Relaxed structures: P63mc MoN(10-10) on Pca21 Bi2MoO6(110)

3 cells of MoN(10-10) on 1 of Bi2MoO6(110), with [0001] along [001]; the film is strained by −0.7% and −2.9% in the plane and +2.4% along its normal. The learned potential PET-MAD placed the film on the substrate, for up to three pairs of terminations. DFT then relaxed up to 6 Å on each side of the interface, with the rest of the substrate held and the rest of the film rigid, and the same atoms of each slab alone.

The interface (Bi32Mo88N72O96), relaxed in r2SCAN+rVV10:
288
Lattice="5.4732 0 0 0 17.0845 0 0 0 50.4" pbc="T T F"
O 0.697 9.064 7.311
O 3.95 1.252 7.653
O 3.897 10.589 7.819
Bi 2.597 7.65 7.902
Bi 2.861 15.904 7.972
O 0.594 2.971 8.122
O 0.784 16.944 8.359
O 1.363 6.086 8.547
Mo 5.38 1.454 8.62
Mo 5.331 9.983 8.576
O 4.263 14.313 8.61
O 1.613 14.321 8.701
O 3.959 6.139 8.77
Bi 2.696 4.416 9.283
O 0.618 11.402 9.372
Bi 2.899 12.709 9.478
O 1.978 8.911 9.569
O 4.657 8.853 9.821
O 1.846 1.679 10.04
O 3.302 16.394 10.012
Bi 0.114 15.009 10.148
O 4.658 1.554 10.286
Bi 5.405 6.489 10.367
O 4.232 4.694 11.094
O 1.545 4.79 11.066
O 4.356 13.387 11.15
Mo 2.803 0.761 11.157
O 3.235 7.248 11.212
Mo 2.844 9.025 11.189
O 1.617 13.361 11.236
O 3.429 10.749 11.261
Bi 0.113 11.794 11.998
O 1.579 17.007 12.119
Bi 5.464 3.138 12.172
O 3.255 2.133 12.277
O 1.462 9.11 12.277
O 4.285 16.804 12.638
Bi 2.745 5.552 12.797
O 0.512 6.678 12.883
O 4.203 8.818 12.909
Bi 2.813 14.094 12.996
O 0.602 14.977 13.513
O 1.545 3.982 13.755
Mo 0.102 8.211 13.845
O 1.613 12.45 13.825
O 4.35 12.475 13.751
Mo 0.102 16.736 13.839
O 4.282 3.95 13.851
O 0.512 1.454 14.006
Bi 2.755 2.344 14.579
O 0.602 9.807 14.654
O 2.032 7.604 14.782
Bi 2.813 10.823 14.778
O 2.032 16.649 14.952
O 4.769 7.452 15.235
Bi 0.076 13.278 15.408
O 4.769 16.496 15.404
O 3.339 14.294 15.533
Bi 0.018 4.673 15.607
O 3.249 5.562 16.181
O 1.545 3.067 16.335
Mo 2.839 7.365 16.348
Mo 2.839 15.89 16.342
O 4.282 3.034 16.431
O 1.613 11.626 16.436
O 4.35 11.651 16.361
O 3.339 9.124 16.674
Bi 0.076 10.007 17.191
O 3.249 0.339 17.303
O 1.467 15.283 17.277
Bi 0.018 1.394 17.388
O 1.467 7.279 17.459
O 4.203 15.068 17.913
Bi 2.755 3.869 17.985
O 0.512 4.924 18.069
O 4.203 7.063 18.095
Bi 2.813 12.34 18.181
O 0.602 13.223 18.699
O 1.545 2.228 18.941
O 4.35 10.721 18.936
O 4.282 2.196 19.037
Mo 0.102 6.457 19.031
O 1.613 10.696 19.011
Mo 0.102 14.982 19.025
O 0.512 16.785 19.192
Bi 2.755 0.59 19.765
O 0.602 8.053 19.839
O 2.032 5.85 19.968
Bi 2.813 9.069 19.964
O 2.032 14.895 20.138
O 4.769 5.697 20.42
Bi 0.076 11.524 20.594
O 4.769 14.742 20.59
O 3.339 12.54 20.719
Bi 0.018 2.919 20.793
O 3.249 3.808 21.366
O 1.545 1.313 21.521
Mo 2.839 5.611 21.533
O 4.35 9.897 21.547
Mo 2.839 14.135 21.527
O 4.282 1.28 21.617
O 1.613 9.872 21.622
O 3.339 7.37 21.859
Bi 0.123 8.29 22.387
O 3.265 15.692 22.44
O 1.361 13.595 22.513
Bi 0.085 16.725 22.541
O 1.344 5.319 22.564
O 4.124 13.285 23.02
Bi 2.871 2.108 23.17
O 4.107 5.338 23.166
Bi 2.867 10.64 23.331
O 0.355 3.115 23.712
Mo 0.122 4.887 24.024
O 0.672 11.525 24.013
Mo 0.156 13.258 23.991
O 1.663 0.484 24.134
O 4.429 0.518 24.182
O 1.677 9.01 24.18
O 4.405 9.109 24.173
O 0.288 15.052 24.476
O 0.65 6.538 24.677
Bi 2.987 16.068 25.018
Bi 3.113 7.537 25.074
O 1.712 4.31 25.78
O 4.478 4.773 25.785
O 2.772 10.867 25.833
O 4.536 12.893 25.773
O 1.796 13.329 25.772
O 3.533 2.336 25.874
Bi 0.249 1.197 25.977
Bi 0.429 9.7 25.983
O 1.622 16.617 26.646
Mo 3.143 3.877 26.682
O 4.571 8.026 26.707
O 1.831 8.183 26.723
Mo 3.04 12.432 26.659
O 4.373 16.752 26.734
Bi 0.513 6.418 26.997
Bi 0.232 15.024 26.967
O 3.101 5.328 28.123
O 3.084 13.903 28.141
O 2.994 2.721 28.268
O 3.056 11.312 28.273
N 0.435 1.269 28.908
N 0.416 12.681 28.898
N 0.291 4.138 29.023
N 0.317 9.8 29.008
N 0.498 6.958 29.111
N 0.322 15.489 29.097
Mo 4.502 0.015 29.749
Mo 4.487 2.528 29.657
Mo 4.474 8.216 29.747
Mo 4.496 11.355 29.723
Mo 4.463 13.875 29.741
Mo 4.441 5.636 29.767
Mo 1.664 2.747 29.866
Mo 1.699 5.394 29.908
Mo 1.658 8.531 29.886
Mo 1.68 11.196 29.873
Mo 1.696 14.076 29.873
Mo 1.676 16.86 29.902
N 3.179 9.803 30.538
N 3.179 15.495 30.517
N 3.061 1.266 30.554
N 3.193 4.074 30.605
N 3.024 6.974 30.558
N 3.087 12.625 30.62
N 0.198 2.688 31.436
N 0.212 8.393 31.424
N 0.226 14.076 31.446
N 0.296 16.942 31.413
N 0.315 5.525 31.453
N 0.314 11.236 31.456
Mo 1.693 1.338 32.144
Mo 1.693 4.026 32.127
Mo 1.708 9.764 32.134
Mo 1.704 15.429 32.118
Mo 1.693 7.043 32.153
Mo 1.7 12.733 32.16
Mo 4.433 6.872 32.347
Mo 4.427 1.193 32.373
Mo 4.419 4.189 32.398
Mo 4.423 9.898 32.362
Mo 4.434 12.57 32.379
Mo 4.429 15.582 32.358
N 3.009 2.673 33.146
N 2.923 5.546 33.126
N 3.014 8.379 33.138
N 2.924 11.233 33.139
N 3.017 14.082 33.138
N 2.933 16.925 33.123
N 0.38 1.256 33.935
N 0.454 4.103 33.941
N 0.37 6.958 33.942
N 0.452 9.799 33.933
N 0.455 15.493 33.926
N 0.378 12.648 33.951
Mo 4.449 2.747 34.648
Mo 4.449 8.442 34.648
Mo 4.449 14.137 34.648
Mo 4.437 5.468 34.657
Mo 4.437 11.163 34.657
Mo 4.437 16.858 34.657
Mo 1.701 5.587 34.946
Mo 1.701 11.282 34.946
Mo 1.701 16.977 34.946
Mo 1.713 2.616 34.951
Mo 1.713 8.311 34.951
Mo 1.713 14.006 34.951
N 3.207 1.261 35.674
N 3.14 4.103 35.676
N 3.207 6.956 35.674
N 3.14 9.797 35.676
N 3.207 12.651 35.674
N 3.14 15.492 35.676
N 0.25 2.679 36.477
N 0.18 5.53 36.474
N 0.25 8.374 36.477
N 0.18 11.224 36.474
N 0.25 14.069 36.477
N 0.18 16.919 36.474
Mo 1.669 1.209 37.197
Mo 1.683 4.164 37.196
Mo 1.669 6.904 37.197
Mo 1.683 9.859 37.196
Mo 1.669 12.598 37.197
Mo 1.683 15.554 37.196
Mo 4.405 1.311 37.491
Mo 4.419 4.048 37.492
Mo 4.405 7.006 37.491
Mo 4.419 9.743 37.492
Mo 4.405 12.701 37.491
Mo 4.419 15.438 37.492
N 2.927 2.689 38.213
N 3.016 5.526 38.221
N 2.927 8.384 38.213
N 3.016 11.221 38.221
N 2.927 14.079 38.213
N 3.016 16.915 38.221
N 0.461 1.262 39.012
N 0.386 4.12 39.01
N 0.461 6.957 39.012
N 0.386 9.815 39.01
N 0.461 12.651 39.012
N 0.386 15.51 39.01
Mo 4.441 2.632 39.762
Mo 4.464 5.599 39.832
Mo 4.441 8.327 39.762
Mo 4.464 11.294 39.832
Mo 4.441 14.022 39.762
Mo 4.464 16.989 39.832
Mo 1.672 2.752 40.003
Mo 1.687 5.469 39.981
Mo 1.672 8.447 40.003
Mo 1.687 11.164 39.981
Mo 1.672 14.141 40.003
Mo 1.687 16.859 39.981
N 3.064 1.269 40.689
N 3.169 4.111 40.718
N 3.064 6.963 40.689
N 3.169 9.806 40.718
N 3.064 12.658 40.689
N 3.169 15.5 40.718
N 0.22 2.702 41.583
N 0.339 5.548 41.609
N 0.22 8.397 41.583
N 0.339 11.243 41.609
N 0.22 14.092 41.583
N 0.339 16.937 41.609
Mo 4.326 1.163 42.321
Mo 1.717 1.371 42.278
Mo 1.698 4.04 42.29
Mo 4.326 6.857 42.321
Mo 1.717 7.066 42.278
Mo 1.698 9.735 42.29
Mo 4.326 12.552 42.321
Mo 1.717 12.76 42.278
Mo 1.698 15.43 42.29
Mo 4.33 4.257 42.402
Mo 4.33 9.952 42.402
Mo 4.33 15.647 42.402
N 3.129 2.703 43.058
N 2.943 5.557 43.074
N 3.129 8.398 43.058
N 2.943 11.251 43.074
N 3.129 14.092 43.058
N 2.943 16.946 43.074
